Relaxed structures from a DFT study of Zr at the Σ9 (221)[1-10] symmetric tilt grain boundary in bcc Mo

They can include metastable forms and reference structures, such as a clean host or a free molecule. Learned potentials proposed many of the starting structures, and made any amorphous part.

A periodic cell (Mo143Zr), relaxed in r2SCAN with the first 21 atoms held:
144
Lattice="6.6838 6.6838 0 -6.6838 6.6838 0 0 0 25.7116" pbc="T T T"
Mo -2.228 5.874 0.525
Mo 2.228 5.874 0.525
Mo 0 12.558 0.525
Mo 0 4.36 0.55
Mo -2.228 11.044 0.55
Mo 2.228 11.044 0.55
Mo -2.228 2.847 0.97
Mo 2.228 2.847 0.97
Mo 0 9.531 0.97
Mo 0 1.44 1.784
Mo -2.228 8.124 1.784
Mo 2.228 8.124 1.784
Mo -2.228 5.255 23.908
Mo 2.228 5.255 23.908
Mo 0 11.939 23.908
Mo -4.456 6.87 24.622
Mo 0 6.87 24.622
Mo 4.456 6.87 24.622
Mo 0 1.664 24.924
Mo -2.228 8.348 24.924
Mo 2.228 8.348 24.924
Mo -4.455 6.606 2.274
Mo 0.001 6.606 2.274
Mo 4.456 6.606 2.274
Mo -2.228 5.04 2.833
Mo 2.228 5.04 2.833
Mo 0.002 11.724 2.833
Mo 0 3.594 3.247
Mo -2.227 10.278 3.247
Mo 2.229 10.277 3.25
Mo -4.455 8.795 3.8
Mo -0.001 8.793 3.796
Mo 4.459 8.793 3.797
Mo 0 0.64 4.362
Mo -2.228 7.323 4.361
Mo 2.227 7.321 4.359
Mo -4.455 5.821 4.867
Mo -0.001 5.818 4.868
Mo 4.458 5.819 4.867
Mo -2.227 4.328 5.382
Mo 2.228 4.324 5.383
Mo -0.001 11.012 5.382
Mo 0 2.84 5.911
Mo -2.226 9.524 5.911
Mo 2.229 9.53 5.895
Mo -4.456 8.042 6.435
Mo 0.001 8.043 6.432
Mo 4.455 8.043 6.432
Mo -2.229 6.546 6.965
Mo 2.229 6.544 6.962
Mo 0.004 13.23 6.965
Mo -4.454 5.061 7.488
Mo 0 5.063 7.485
Mo 4.46 5.063 7.485
Mo -2.227 3.567 8.007
Mo 2.229 3.568 8.005
Mo 0.001 10.251 8.008
Mo 0.002 2.094 8.527
Mo -2.228 8.778 8.527
Mo 2.229 8.777 8.512
Mo -4.455 7.273 9.069
Mo -0.015 7.268 9.057
Mo 4.474 7.268 9.056
Mo -2.233 5.801 9.581
Mo 2.229 5.788 9.57
Mo 0.007 12.485 9.581
Mo -0.013 4.312 10.137
Mo -2.213 10.996 10.137
Mo 2.23 11.007 10.155
Mo -2.227 2.835 10.637
Mo 2.229 2.841 10.629
Mo 0.001 9.519 10.638
Mo 2.23 8.08 10.903
Mo 0.008 1.409 11.041
Mo -2.231 8.093 11.041
Mo -0.037 6.451 11.749
Mo 4.497 6.45 11.746
Mo -4.455 6.49 11.768
Mo -2.233 5.017 12.069
Mo 2.229 4.975 12.056
Mo 0.009 11.702 12.069
Zr 2.231 7.527 13.332
Mo 0 0.823 13.384
Mo 2.227 2.318 13.411
Mo -2.157 2.405 13.434
Mo -2.229 7.507 13.384
Mo -0.071 9.088 13.435
Mo -0.028 3.854 13.828
Mo -2.202 10.538 13.827
Mo 2.226 10.588 13.842
Mo 2.227 5.231 14.665
Mo -2.239 5.279 14.658
Mo 0.006 11.963 14.659
Mo -4.457 6.775 15.155
Mo -0.014 6.756 15.159
Mo 4.468 6.756 15.161
Mo 0.007 1.648 15.709
Mo -2.239 8.332 15.709
Mo 2.226 8.345 15.751
Mo -2.222 3.103 16.115
Mo 2.227 3.106 16.108
Mo -0.008 9.786 16.115
Mo -4.457 4.585 16.681
Mo -0.01 4.575 16.684
Mo 4.463 4.575 16.684
Mo -2.229 6.05 17.241
Mo 2.226 6.045 17.237
Mo -0.003 12.733 17.242
Mo -4.457 7.544 17.751
Mo -0.008 7.547 17.751
Mo 4.461 7.547 17.751
Mo 2.226 9.036 18.244
Mo 0.002 2.357 18.256
Mo -2.234 9.042 18.255
Mo -2.23 3.838 18.789
Mo 2.227 3.84 18.786
Mo -0.001 10.522 18.789
Mo -4.458 5.318 19.308
Mo -0.001 5.321 19.31
Mo 4.453 5.321 19.31
Mo -0.001 0.128 19.848
Mo -2.229 6.812 19.847
Mo 2.227 6.811 19.842
Mo -4.456 8.294 20.366
Mo 0.002 8.295 20.36
Mo 4.453 8.295 20.36
Mo -0.002 3.103 20.883
Mo -2.229 9.786 20.883
Mo 2.227 9.788 20.89
Mo -2.229 4.578 21.395
Mo 2.226 4.577 21.396
Mo -0.001 11.262 21.395
Mo -4.457 6.078 21.946
Mo 0 6.077 21.945
Mo 4.454 6.077 21.945
Mo -0.003 0.869 22.453
Mo -2.228 7.552 22.453
Mo 2.227 7.552 22.453
Mo -2.228 2.347 23.026
Mo 2.227 2.349 23.02
Mo -0.002 9.031 23.026
Mo -0.001 3.832 23.5
Mo -2.23 10.515 23.499
Mo 2.226 10.515 23.499

A slab (Mo143Zr), relaxed in r2SCAN with the first 21 atoms held:
144
Lattice="6.6838 6.6838 0 -6.6838 6.6838 0 0 0 37.46" pbc="T T F"
Mo -2.228 5.254 17.166
Mo 2.228 5.254 17.166
Mo 0 11.938 17.166
Mo -4.456 6.879 17.912
Mo 0 6.879 17.912
Mo 4.456 6.879 17.912
Mo 0 1.674 18.195
Mo -2.228 8.359 18.195
Mo 2.228 8.358 18.195
Mo 0 4.345 19.529
Mo -2.228 5.859 19.489
Mo 2.228 5.86 19.489
Mo -2.228 11.029 19.529
Mo 2.228 11.029 19.529
Mo 0 12.543 19.489
Mo -2.228 2.831 19.951
Mo 2.228 2.831 19.951
Mo 0 9.515 19.951
Mo 0 1.417 20.765
Mo -2.228 8.102 20.765
Mo 2.228 8.101 20.765
Mo 0 0.93 6.494
Mo -2.228 7.614 6.494
Mo 2.228 7.614 6.494
Mo -2.228 2.351 6.952
Mo 2.228 2.351 6.952
Mo 0 9.035 6.952
Mo 0 3.866 7.424
Mo -2.228 10.549 7.424
Mo 2.228 10.549 7.424
Mo -2.228 5.332 7.859
Mo 2.228 5.332 7.859
Mo 0 12.015 7.859
Mo -4.456 6.793 8.299
Mo 0 6.793 8.299
Mo 4.456 6.793 8.299
Mo 0 1.589 8.868
Mo -2.228 8.273 8.868
Mo 2.228 8.273 8.868
Mo -2.228 3.067 9.406
Mo 2.228 3.067 9.406
Mo 0 9.751 9.406
Mo -4.456 4.557 9.911
Mo 0 4.557 9.911
Mo 4.456 4.558 9.911
Mo -2.228 6.05 10.45
Mo 2.228 6.051 10.45
Mo 0 12.734 10.45
Mo -4.456 7.54 10.977
Mo 0 7.54 10.977
Mo 4.456 7.54 10.977
Mo 0 2.345 11.538
Mo -2.228 9.029 11.538
Mo 2.228 9.029 11.538
Mo -2.228 3.834 12.051
Mo 2.228 3.834 12.051
Mo 0 10.518 12.051
Mo -4.456 5.327 12.559
Mo 0 5.327 12.559
Mo 4.456 5.327 12.559
Mo 0 0.124 13.098
Mo -2.228 6.807 13.098
Mo 2.228 6.807 13.098
Mo -4.456 8.285 13.627
Mo 0 8.285 13.627
Mo 4.456 8.284 13.627
Mo 0 3.095 14.129
Mo -2.228 9.778 14.129
Mo 2.228 9.778 14.129
Mo -2.228 4.568 14.644
Mo 2.228 4.568 14.644
Mo 0 11.252 14.645
Mo -4.456 6.06 15.197
Mo 0 6.06 15.197
Mo 4.456 6.06 15.197
Mo 0 0.859 15.712
Mo -2.228 7.542 15.712
Mo 2.228 7.542 15.712
Mo -2.228 2.339 16.264
Mo 2.228 2.339 16.264
Mo 0 9.023 16.265
Mo 0 3.828 16.748
Mo -2.228 10.511 16.748
Mo 2.228 10.511 16.748
Mo -4.454 6.591 21.263
Mo 0 6.593 21.266
Mo 4.454 6.591 21.263
Mo -2.231 5.026 21.814
Mo 2.231 5.026 21.814
Mo 0 11.71 21.814
Mo 0 3.578 22.225
Mo -2.226 10.259 22.229
Mo 2.226 10.259 22.229
Mo -4.458 8.778 22.797
Mo 0 8.777 22.795
Mo 4.457 8.778 22.797
Mo 0 0.631 23.34
Mo -2.228 7.314 23.347
Mo 2.228 7.313 23.347
Mo 0 5.806 23.844
Mo -4.461 5.81 23.855
Mo 4.46 5.811 23.855
Mo -2.229 4.324 24.357
Mo 2.228 4.324 24.357
Mo 0 11.011 24.367
Mo 0 2.837 24.908
Mo -2.23 9.531 24.896
Mo 2.229 9.531 24.896
Mo -4.46 8.037 25.413
Mo 0 8.047 25.417
Mo 4.459 8.037 25.413
Mo -2.225 6.549 25.93
Mo 2.224 6.549 25.93
Mo -0.001 13.226 25.965
Mo -4.451 5.056 26.485
Mo -0.001 5.058 26.477
Mo 4.45 5.056 26.485
Mo -2.228 3.566 27.015
Mo 2.227 3.566 27.015
Mo -0.001 10.254 27.004
Mo -2.245 8.761 27.54
Mo 2.243 8.761 27.54
Mo -0.001 2.088 27.55
Mo -4.455 7.27 28.058
Mo -0.001 7.271 28.061
Mo 4.454 7.27 28.058
Mo -2.223 5.791 28.587
Mo 2.221 5.792 28.587
Mo -0.001 12.488 28.589
Mo -0.001 4.308 29.155
Mo -2.205 11.006 29.168
Mo 2.203 11.006 29.168
Mo -2.227 2.869 29.602
Mo 2.225 2.869 29.602
Mo -0.001 9.501 29.566
Mo -2.256 8.074 30.047
Mo 2.254 8.074 30.047
Mo -0.001 1.327 30.063
Mo -0.001 6.549 30.505
Mo -4.398 6.601 30.517
Mo 4.396 6.601 30.517
Mo -2.237 5.129 30.963
Mo 2.236 5.129 30.963
Zr -0.001 11.705 31.25

A slab (Mo143Zr), relaxed in r2SCAN with the first 21 atoms held:
144
Lattice="6.6838 6.6838 0 -6.6838 6.6838 0 0 0 37.46" pbc="T T F"
Mo -2.228 5.254 17.166
Mo 2.228 5.254 17.166
Mo 0 11.938 17.166
Mo -4.456 6.879 17.912
Mo 0 6.879 17.912
Mo 4.456 6.879 17.912
Mo 0 1.674 18.195
Mo -2.228 8.359 18.195
Mo 2.228 8.358 18.195
Mo 0 4.345 19.529
Mo -2.228 5.859 19.489
Mo 2.228 5.86 19.489
Mo -2.228 11.029 19.529
Mo 2.228 11.029 19.529
Mo 0 12.543 19.489
Mo -2.228 2.831 19.951
Mo 2.228 2.831 19.951
Mo 0 9.515 19.951
Mo 0 1.417 20.765
Mo -2.228 8.102 20.765
Mo 2.228 8.101 20.765
Mo 0.029 0.9 6.498
Mo -2.257 7.583 6.498
Mo 2.228 7.606 6.498
Mo -2.157 2.291 6.923
Mo -0.071 8.975 6.924
Mo 2.228 2.335 6.962
Zr 2.228 10.624 7.049
Mo 0.005 3.856 7.41
Mo -2.232 10.54 7.41
Mo 2.228 5.312 7.862
Mo -2.164 5.36 7.887
Mo -0.064 12.044 7.887
Mo -0.003 6.784 8.306
Mo 4.46 6.784 8.306
Mo -4.456 6.788 8.356
Mo 0.008 1.591 8.887
Mo -2.236 8.275 8.887
Mo 2.228 8.275 8.86
Mo -2.256 3.072 9.376
Mo 2.228 3.075 9.413
Mo 0.028 9.755 9.376
Mo 0.011 4.549 9.923
Mo 4.445 4.55 9.923
Mo -4.456 4.562 9.917
Mo 2.228 6.058 10.444
Mo -2.221 6.048 10.466
Mo -0.007 12.732 10.466
Mo -4.456 7.545 10.992
Mo -0.002 7.545 10.979
Mo 4.458 7.545 10.979
Mo -0.007 2.349 11.533
Mo -2.221 9.032 11.533
Mo 2.228 9.031 11.532
Mo -2.225 3.832 12.048
Mo -0.002 10.516 12.048
Mo 2.228 3.829 12.061
Mo -4.456 5.321 12.546
Mo 0.007 5.327 12.56
Mo 4.449 5.327 12.56
Mo 0.001 0.121 13.101
Mo -2.229 6.805 13.101
Mo 2.228 6.811 13.095
Mo -4.456 8.283 13.623
Mo 0.001 8.285 13.625
Mo 4.455 8.285 13.625
Mo -0.003 3.094 14.133
Mo -2.225 9.778 14.133
Mo 2.228 9.78 14.125
Mo -2.23 4.57 14.638
Mo 2.228 4.568 14.648
Mo 0.002 11.254 14.638
Mo -4.456 6.063 15.205
Mo 0.001 6.061 15.198
Mo 4.455 6.061 15.198
Mo 0 0.86 15.712
Mo -2.228 7.544 15.712
Mo 2.228 7.543 15.711
Mo -2.229 2.34 16.269
Mo 2.228 2.341 16.27
Mo 0.001 9.024 16.269
Mo -0.003 3.828 16.748
Mo -2.225 10.512 16.748
Mo 2.228 10.512 16.747
Mo -4.456 6.59 21.269
Mo 0 6.59 21.269
Mo 4.456 6.59 21.269
Mo -2.227 5.024 21.813
Mo 2.228 5.024 21.813
Mo 0.001 11.708 21.813
Mo 0.001 3.573 22.23
Mo -2.227 10.257 22.23
Mo 2.228 10.257 22.231
Mo -4.455 8.776 22.796
Mo 0.001 8.777 22.796
Mo 4.456 8.777 22.796
Mo 0.001 0.628 23.349
Mo -2.227 7.312 23.349
Mo 2.229 7.312 23.349
Mo -4.455 5.809 23.847
Mo 0.001 5.809 23.847
Mo 4.457 5.809 23.847
Mo -2.227 4.323 24.363
Mo 2.229 4.324 24.363
Mo 0.001 11.007 24.363
Mo 0.001 2.846 24.899
Mo -2.227 9.53 24.899
Mo 2.229 9.53 24.899
Mo -4.455 8.04 25.413
Mo 0.001 8.04 25.414
Mo 4.457 8.04 25.414
Mo -2.227 6.547 25.931
Mo 2.229 6.547 25.931
Mo 0.001 13.231 25.931
Mo -4.455 5.058 26.486
Mo 0.001 5.058 26.486
Mo 4.457 5.058 26.486
Mo -2.227 3.567 27.018
Mo 2.229 3.567 27.018
Mo 0.001 10.251 27.018
Mo 0.001 2.079 27.55
Mo -2.227 8.763 27.55
Mo 2.229 8.763 27.55
Mo -4.455 7.268 28.061
Mo 0.001 7.268 28.061
Mo 4.457 7.268 28.061
Mo -2.227 5.792 28.596
Mo 2.229 5.792 28.596
Mo 0.001 12.476 28.596
Mo 0.001 4.31 29.167
Mo -2.227 10.994 29.167
Mo 2.229 10.994 29.167
Mo -2.227 2.852 29.606
Mo 2.229 2.852 29.606
Mo 0.001 9.536 29.606
Mo 0.001 1.385 30.042
Mo -2.226 8.069 30.042
Mo 2.229 8.069 30.042
Mo -4.454 6.558 30.512
Mo 0.001 6.558 30.512
Mo 4.457 6.558 30.512
Mo -2.226 5.13 30.969
Mo 2.229 5.13 30.969
Mo 0.002 11.814 30.969

A slab (Mo143Zr), relaxed in r2SCAN with the first 21 atoms held:
144
Lattice="6.6838 6.6838 0 -6.6838 6.6838 0 0 0 37.46" pbc="T T F"
Mo -2.228 5.254 17.166
Mo 2.228 5.254 17.166
Mo 0 11.938 17.166
Mo -4.456 6.879 17.912
Mo 0 6.879 17.912
Mo 4.456 6.879 17.912
Mo 0 1.674 18.195
Mo -2.228 8.359 18.195
Mo 2.228 8.358 18.195
Mo 0 4.345 19.529
Mo -2.228 5.859 19.489
Mo 2.228 5.86 19.489
Mo -2.228 11.029 19.529
Mo 2.228 11.029 19.529
Mo 0 12.543 19.489
Mo -2.228 2.831 19.951
Mo 2.228 2.831 19.951
Mo 0 9.515 19.951
Mo 0 1.417 20.765
Mo -2.228 8.102 20.765
Mo 2.228 8.101 20.765
Mo 0 0.931 6.496
Mo -2.228 7.615 6.496
Mo 2.228 7.614 6.496
Mo -2.228 2.352 6.954
Mo 2.228 2.352 6.954
Mo 0 9.036 6.954
Mo 0 3.866 7.426
Mo -2.228 10.55 7.426
Mo 2.228 10.55 7.426
Mo -2.228 5.332 7.86
Mo 2.228 5.332 7.861
Mo 0 12.016 7.86
Mo -4.456 6.793 8.301
Mo 0 6.794 8.301
Mo 4.456 6.793 8.301
Mo 0 1.59 8.87
Mo -2.228 8.274 8.87
Mo 2.228 8.274 8.87
Mo -2.228 3.067 9.408
Mo 2.228 3.067 9.408
Mo 0 9.751 9.408
Mo -4.456 4.558 9.912
Mo 0 4.558 9.912
Mo 4.456 4.558 9.912
Mo -2.228 6.051 10.452
Mo 2.228 6.051 10.452
Mo 0 12.735 10.452
Mo -4.456 7.54 10.979
Mo 0 7.54 10.979
Mo 4.456 7.54 10.979
Mo 0 2.346 11.54
Mo -2.228 9.029 11.54
Mo 2.228 9.029 11.54
Mo -2.228 3.834 12.052
Mo 2.228 3.834 12.052
Mo 0 10.518 12.052
Mo -4.456 5.327 12.561
Mo 0 5.327 12.561
Mo 4.456 5.327 12.561
Mo 0 0.124 13.1
Mo -2.228 6.808 13.1
Mo 2.228 6.808 13.1
Mo -4.456 8.285 13.628
Mo 0 8.285 13.628
Mo 4.456 8.285 13.628
Mo 0 3.095 14.13
Mo -2.228 9.778 14.13
Mo 2.228 9.778 14.13
Mo -2.228 4.568 14.646
Mo 2.228 4.568 14.646
Mo 0 11.252 14.646
Mo -4.456 6.06 15.197
Mo 0 6.06 15.198
Mo 4.456 6.06 15.198
Mo 0 0.858 15.712
Mo -2.228 7.542 15.712
Mo 2.228 7.542 15.713
Mo -2.228 2.339 16.266
Mo 2.228 2.339 16.266
Mo 0 9.023 16.265
Mo 0 3.828 16.75
Mo -2.228 10.512 16.749
Mo 2.228 10.512 16.75
Mo -4.456 6.588 21.271
Mo -0.001 6.59 21.271
Mo 4.457 6.59 21.271
Mo -2.23 5.023 21.81
Mo 2.228 5.024 21.808
Mo 0.002 11.707 21.81
Mo -0.001 3.573 22.232
Mo -2.227 10.257 22.232
Mo 2.228 10.257 22.233
Mo -4.456 8.776 22.789
Mo 0 8.776 22.794
Mo 4.455 8.776 22.794
Mo 2.228 7.31 23.349
Mo 0.002 0.627 23.356
Mo -2.23 7.311 23.356
Mo -0.003 5.804 23.843
Mo 4.458 5.804 23.843
Mo -4.456 5.808 23.852
Mo -2.231 4.323 24.365
Mo 2.228 4.317 24.363
Mo 0.003 11.007 24.365
Mo 0.001 2.839 24.897
Mo -2.23 9.523 24.897
Mo 2.228 9.53 24.9
Mo -4.456 8.03 25.437
Mo 0.002 8.04 25.414
Mo 4.453 8.04 25.414
Mo -2.226 6.542 25.936
Mo 2.227 6.543 25.923
Mo -0.002 13.226 25.936
Mo -4.456 5.062 26.496
Mo -0.005 5.056 26.485
Mo 4.46 5.056 26.484
Mo -2.226 3.566 27.007
Mo 2.228 3.567 26.998
Mo -0.003 10.25 27.007
Mo -0.001 2.07 27.549
Mo -2.227 8.754 27.549
Mo 2.228 8.772 27.548
Mo 0.001 7.261 28.049
Mo 4.454 7.261 28.049
Mo -4.456 7.276 28.058
Mo -2.253 5.789 28.635
Mo 2.228 5.797 28.584
Mo 0.023 12.473 28.635
Mo 0.024 4.304 29.137
Mo -2.254 10.988 29.137
Mo 2.227 10.984 29.177
Mo -2.231 2.831 29.582
Mo 2.227 2.842 29.587
Mo 0.002 9.515 29.582
Mo -0.042 1.408 30.047
Mo -2.187 8.092 30.047
Mo 2.227 8.051 30.05
Mo 0.014 6.554 30.521
Mo 4.44 6.554 30.521
Zr -4.457 6.61 30.825
Mo -2.019 5.015 30.965
Mo 2.228 5.119 30.964
Mo -0.212 11.699 30.965
